Relaxed structures from a DFT study of Mg in place of Ga at the 180° domain wall on (21-30) in wurtzite GaN

They can include metastable forms and reference structures, such as a clean host or a free molecule. Learned potentials proposed many of the starting structures, and made any amorphous part.

The defect with the wall at one place (Ga107MgN108, charge -1), relaxed in r2SCAN+rVV10:
216
Lattice="10.3488 0 0 0 8.4054 0 -0.0001 2.9988 28.1843" pbc="T T T"
N 2.782 0.243 0.391
N 7.956 0.243 0.391
Ga 4.757 0.26 0.4
Ga 9.932 0.26 0.4
N 0.194 2.031 0.742
Ga 2.17 2.012 0.746
N 5.368 2.031 0.743
Ga 7.344 2.012 0.746
N 2.776 5.656 1.44
N 7.95 5.656 1.44
Ga 4.756 5.661 1.454
Ga 9.93 5.662 1.453
Ga 2.147 7.442 1.75
Ga 7.322 7.442 1.75
N 0.208 7.452 1.759
N 5.382 7.452 1.76
Ga 4.732 2.649 2.452
Ga 9.907 2.649 2.451
N 2.79 2.65 2.454
N 7.965 2.651 2.454
N 0.204 4.442 2.798
Ga 2.147 4.448 2.796
N 5.378 4.442 2.802
Ga 7.321 4.448 2.796
N 2.785 8.051 3.487
Ga 4.732 8.054 3.499
N 7.959 8.051 3.486
Ga 9.906 8.055 3.498
N 0.198 1.447 3.834
Ga 2.147 1.444 3.844
N 5.372 1.448 3.837
Ga 7.321 1.444 3.843
N 2.785 5.047 4.528
Ga 4.732 5.047 4.54
N 7.959 5.047 4.527
Ga 9.906 5.048 4.535
N 0.198 6.848 4.87
Ga 2.148 6.849 4.878
N 5.372 6.848 4.873
Ga 7.323 6.849 4.878
N 2.785 2.046 5.568
Ga 4.734 2.045 5.577
N 7.959 2.046 5.568
Ga 9.909 2.045 5.574
N 0.198 3.846 5.904
Ga 2.147 3.847 5.921
N 5.372 3.846 5.914
Ga 7.321 3.847 5.921
N 2.785 7.449 6.605
Ga 4.734 7.449 6.617
N 7.959 7.449 6.605
Ga 9.909 7.449 6.614
N 0.199 0.843 6.948
Ga 2.147 0.844 6.964
N 5.373 0.844 6.955
Ga 7.323 0.844 6.964
N 2.787 4.447 7.643
N 7.958 4.447 7.642
Ga 9.908 4.446 7.645
Ga 4.735 4.446 7.657
N 0.199 6.244 7.984
Ga 2.148 6.247 8.002
N 5.373 6.247 7.992
Ga 7.322 6.247 8.002
N 2.786 1.445 8.688
Ga 4.735 1.444 8.699
N 7.962 1.444 8.685
Ga 9.914 1.444 8.696
N 0.198 3.249 9.007
Ga 2.144 3.248 9.042
N 5.376 3.245 9.03
Ga 7.326 3.246 9.043
N 2.788 6.847 9.723
Ga 4.737 6.847 9.738
N 7.961 6.846 9.723
Ga 9.911 6.84 9.733
N 0.199 8.633 10.057
Ga 2.145 8.647 10.085
N 5.376 8.647 10.073
Ga 7.327 8.648 10.085
Ga 4.737 3.847 10.774
N 7.961 3.845 10.761
Ga 9.919 3.834 10.771
N 2.796 3.852 10.758
N 0.199 5.647 11.11
Ga 2.146 5.646 11.123
N 5.38 5.648 11.114
Ga 7.331 5.644 11.125
N 2.795 9.241 11.808
Ga 4.738 9.248 11.819
N 7.96 9.248 11.806
Ga 9.92 9.264 11.806
N 0.229 2.622 12.067
Ga 2.135 2.642 12.144
N 5.362 2.645 12.148
Ga 7.32 2.65 12.169
N 2.795 6.248 12.843
N 7.962 6.245 12.85
Ga 4.736 6.253 12.852
Ga 9.92 6.254 12.866
Ga 2.139 8.043 13.194
N 5.379 8.05 13.202
Ga 7.33 8.043 13.195
N 0.195 8.065 13.193
N 2.785 3.248 13.886
Ga 4.732 3.245 13.898
N 7.893 3.248 13.884
Mg 9.925 3.243 13.894
Ga 7.319 5.026 14.238
Ga 2.134 5.052 14.244
N 5.366 5.051 14.237
N 0.232 5.123 14.25
N 2.797 8.636 14.931
N 7.968 8.641 14.935
Ga 4.731 8.654 14.944
Ga 9.916 8.655 14.957
Ga 2.145 2.023 15.241
Ga 7.341 2.037 15.225
N 0.208 1.98 15.32
N 5.346 2.032 15.261
Ga 4.757 5.684 15.945
Ga 9.936 5.672 15.939
N 2.79 5.665 15.96
N 7.949 5.655 15.955
N 0.183 7.439 16.332
Ga 2.154 7.43 16.29
Ga 7.348 7.428 16.288
N 5.372 7.451 16.308
Ga 0.264 2.639 17.096
N 7.404 2.636 17.091
N 2.252 2.651 17.101
Ga 5.43 2.657 17.088
Ga 2.852 4.416 17.435
N 4.831 4.433 17.442
Ga 8.025 4.405 17.43
N 9.997 4.419 17.446
Ga 0.258 8.064 18.149
N 2.241 8.059 18.143
Ga 5.438 8.061 18.142
N 7.417 8.053 18.142
Ga 2.872 9.845 18.441
Ga 8.046 9.841 18.439
N 4.812 9.849 18.466
N 9.982 9.848 18.488
Ga 0.284 5.046 19.136
Ga 5.464 5.049 19.138
N 7.405 5.048 19.155
N 2.228 5.054 19.158
Ga 2.87 6.85 19.484
N 4.815 6.842 19.505
Ga 8.048 6.844 19.484
N 9.99 6.839 19.512
Ga 0.287 10.454 20.198
N 2.235 10.452 20.196
Ga 5.462 10.454 20.189
N 7.407 10.45 20.194
Ga 2.872 3.846 20.529
N 4.821 3.848 20.539
Ga 8.049 3.843 20.529
N 9.996 3.849 20.544
Ga 0.287 7.446 21.231
N 2.235 7.447 21.235
Ga 5.461 7.447 21.227
N 7.409 7.445 21.233
Ga 2.871 9.249 21.569
N 4.822 9.248 21.579
Ga 8.046 9.248 21.568
N 9.996 9.246 21.587
Ga 0.285 4.446 22.266
N 2.235 4.447 22.272
Ga 5.46 4.445 22.263
N 7.409 4.446 22.27
Ga 2.873 6.248 22.611
N 4.822 6.246 22.619
Ga 8.047 6.246 22.61
N 9.996 6.246 22.622
Ga 0.284 9.848 23.312
N 2.235 9.849 23.314
Ga 5.458 9.848 23.308
N 7.409 9.848 23.312
Ga 2.874 3.245 23.646
Ga 8.049 3.244 23.645
N 4.822 3.246 23.656
N 9.996 3.246 23.658
Ga 0.286 6.848 24.346
Ga 5.46 6.848 24.344
N 2.235 6.844 24.351
N 7.409 6.844 24.35
Ga 2.875 8.643 24.688
N 4.822 8.646 24.699
Ga 8.049 8.643 24.687
N 9.996 8.646 24.701
Ga 0.285 3.845 25.39
Ga 5.459 3.844 25.389
N 7.403 3.85 25.383
N 2.228 3.85 25.383
Ga 2.874 5.643 25.735
N 4.816 5.641 25.732
Ga 8.048 5.643 25.735
N 9.99 5.641 25.733
N 2.224 9.246 26.426
N 7.398 9.246 26.425
Ga 0.285 9.255 26.437
Ga 5.459 9.255 26.435
Ga 2.851 11.036 26.732
N 4.831 11.041 26.745
Ga 8.025 11.036 26.731
N 10.005 11.041 26.745
Ga 0.262 6.279 27.441
N 2.239 6.261 27.444
Ga 5.436 6.279 27.44
N 7.413 6.26 27.443
Ga 2.849 8.032 27.786
N 4.825 8.049 27.794
Ga 8.023 8.032 27.785
N 9.999 8.049 27.794

The defect with the wall at one place (Ga107MgN108, charge -1), relaxed in r2SCAN+rVV10:
216
Lattice="10.3488 0 0 0 8.4054 0 -0.0001 2.9988 28.1843" pbc="T T T"
N 2.781 0.243 0.392
N 7.955 0.243 0.392
Ga 4.756 0.26 0.4
Ga 9.931 0.26 0.4
N 0.193 2.031 0.742
Ga 2.169 2.013 0.746
N 5.367 2.031 0.742
Ga 7.343 2.013 0.746
N 2.775 5.657 1.44
N 7.949 5.657 1.44
Ga 4.755 5.661 1.454
Ga 9.929 5.662 1.453
Ga 2.147 7.443 1.751
Ga 7.321 7.443 1.751
N 0.207 7.452 1.759
N 5.382 7.452 1.76
Ga 4.732 2.649 2.452
Ga 9.907 2.649 2.45
N 2.79 2.651 2.454
N 7.964 2.651 2.454
N 0.204 4.442 2.799
Ga 2.147 4.448 2.797
N 5.378 4.442 2.802
Ga 7.321 4.448 2.797
N 2.785 8.051 3.487
Ga 4.732 8.054 3.5
N 7.959 8.051 3.487
Ga 9.906 8.055 3.498
N 0.198 1.448 3.833
Ga 2.147 1.444 3.844
N 5.373 1.448 3.836
Ga 7.321 1.444 3.843
N 2.786 5.047 4.528
Ga 4.733 5.047 4.54
N 7.959 5.047 4.528
Ga 9.907 5.048 4.536
N 0.199 6.849 4.87
Ga 2.149 6.849 4.879
N 5.373 6.849 4.873
Ga 7.324 6.849 4.879
N 2.786 2.046 5.568
Ga 4.735 2.045 5.577
N 7.96 2.046 5.567
Ga 9.91 2.045 5.573
N 0.2 3.846 5.904
Ga 2.148 3.847 5.922
N 5.373 3.846 5.914
Ga 7.322 3.847 5.921
N 2.787 7.449 6.606
Ga 4.736 7.449 6.617
N 7.961 7.449 6.606
Ga 9.911 7.449 6.614
N 0.2 0.844 6.948
Ga 2.149 0.845 6.964
N 5.375 0.844 6.954
Ga 7.325 0.845 6.964
N 2.789 4.447 7.644
N 7.961 4.447 7.643
Ga 9.91 4.446 7.646
Ga 4.737 4.446 7.658
N 0.201 6.244 7.984
Ga 2.15 6.247 8.003
N 5.375 6.247 7.993
Ga 7.325 6.247 8.003
N 2.789 1.445 8.687
Ga 4.737 1.445 8.698
N 7.965 1.444 8.685
Ga 9.916 1.445 8.695
N 0.201 3.25 9.008
Ga 2.147 3.248 9.044
N 5.379 3.245 9.031
Ga 7.329 3.246 9.045
N 2.792 6.847 9.724
Ga 4.74 6.846 9.739
N 7.963 6.846 9.724
Ga 9.914 6.84 9.734
N 0.202 8.633 10.055
Ga 2.148 8.647 10.084
N 5.38 8.647 10.07
Ga 7.33 8.649 10.084
Ga 4.74 3.848 10.775
N 7.965 3.845 10.764
Ga 9.923 3.835 10.773
N 2.799 3.852 10.76
N 0.202 5.648 11.113
Ga 2.15 5.646 11.124
N 5.383 5.648 11.116
Ga 7.335 5.645 11.126
N 2.8 9.241 11.805
Ga 4.741 9.248 11.815
N 7.964 9.249 11.803
Ga 9.923 9.264 11.802
N 0.233 2.62 12.068
Ga 2.141 2.641 12.15
N 5.366 2.643 12.148
Ga 7.326 2.65 12.175
N 2.798 6.251 12.845
N 7.966 6.248 12.853
Ga 4.742 6.251 12.858
Ga 9.926 6.252 12.873
Ga 2.144 8.049 13.194
Ga 7.336 8.049 13.195
N 0.2 8.068 13.19
N 5.385 8.052 13.197
N 2.785 3.24 13.892
Ga 4.737 3.246 13.891
N 7.892 3.24 13.893
Mg 9.934 3.24 13.892
Ga 2.137 5.05 14.236
Ga 7.323 5.024 14.23
N 5.364 5.053 14.245
N 0.231 5.126 14.258
N 2.8 8.641 14.929
Ga 4.737 8.645 14.936
N 7.97 8.65 14.932
Ga 9.923 8.651 14.95
Ga 2.138 2.032 15.291
N 5.368 2.033 15.284
Ga 7.321 2.048 15.268
N 0.237 1.981 15.354
N 2.803 5.646 15.985
N 7.97 5.642 15.975
Ga 9.918 5.648 15.97
Ga 4.735 5.654 15.982
N 0.18 7.431 16.32
Ga 2.154 7.431 16.276
N 5.368 7.438 16.296
Ga 7.35 7.431 16.274
N 2.794 2.665 17.001
Ga 4.76 2.678 16.986
N 7.951 2.651 16.999
Ga 9.939 2.658 16.988
Ga 2.162 4.429 17.327
N 5.375 4.447 17.345
Ga 7.352 4.426 17.326
N 0.188 4.439 17.354
N 7.408 8.043 18.132
Ga 0.254 8.069 18.134
N 2.233 8.051 18.132
Ga 5.435 8.062 18.126
Ga 2.846 9.82 18.474
N 4.824 9.832 18.485
Ga 8.017 9.816 18.478
N 9.985 9.831 18.51
Ga 0.256 5.057 19.18
N 2.238 5.056 19.181
Ga 5.436 5.058 19.178
N 7.416 5.053 19.181
Ga 2.867 6.842 19.476
N 4.808 6.848 19.499
Ga 8.045 6.839 19.478
N 9.983 6.848 19.507
Ga 0.281 10.452 20.191
N 2.225 10.455 20.198
Ga 5.456 10.452 20.182
N 7.396 10.453 20.201
Ga 2.867 3.848 20.523
N 4.811 3.841 20.542
Ga 8.044 3.844 20.525
N 9.986 3.841 20.549
N 2.231 7.45 21.23
N 7.405 7.449 21.23
Ga 0.283 7.452 21.229
Ga 5.458 7.452 21.225
Ga 2.868 9.248 21.572
Ga 8.044 9.247 21.573
N 9.992 9.25 21.59
N 4.817 9.25 21.581
Ga 0.283 4.446 22.27
N 2.231 4.445 22.271
Ga 5.458 4.444 22.266
N 7.405 4.444 22.272
Ga 2.868 6.247 22.605
N 4.818 6.246 22.614
Ga 8.042 6.247 22.606
N 9.992 6.246 22.618
Ga 0.281 9.849 23.313
N 2.231 9.85 23.314
Ga 5.455 9.848 23.308
N 7.405 9.849 23.314
Ga 2.871 3.246 23.646
Ga 8.045 3.245 23.646
N 4.819 3.246 23.656
N 9.993 3.246 23.659
Ga 0.283 6.848 24.343
N 2.232 6.844 24.348
Ga 5.457 6.848 24.341
N 7.406 6.844 24.348
Ga 2.872 8.643 24.687
N 4.819 8.646 24.699
Ga 8.046 8.642 24.687
N 9.993 8.646 24.702
Ga 0.282 3.845 25.391
Ga 5.457 3.845 25.389
N 2.226 3.85 25.384
N 7.4 3.85 25.384
Ga 2.872 5.644 25.733
N 4.814 5.642 25.73
Ga 8.046 5.643 25.733
N 9.988 5.642 25.732
N 2.222 9.246 26.426
N 7.396 9.246 26.426
Ga 0.283 9.255 26.437
Ga 5.457 9.255 26.435
Ga 2.849 11.036 26.732
N 4.829 11.041 26.745
Ga 8.023 11.036 26.732
N 10.003 11.041 26.746
Ga 0.261 6.28 27.44
N 2.237 6.261 27.442
Ga 5.435 6.279 27.439
N 7.411 6.261 27.442
Ga 2.848 8.032 27.786
N 4.823 8.049 27.794
Ga 8.021 8.032 27.786
N 9.997 8.049 27.794
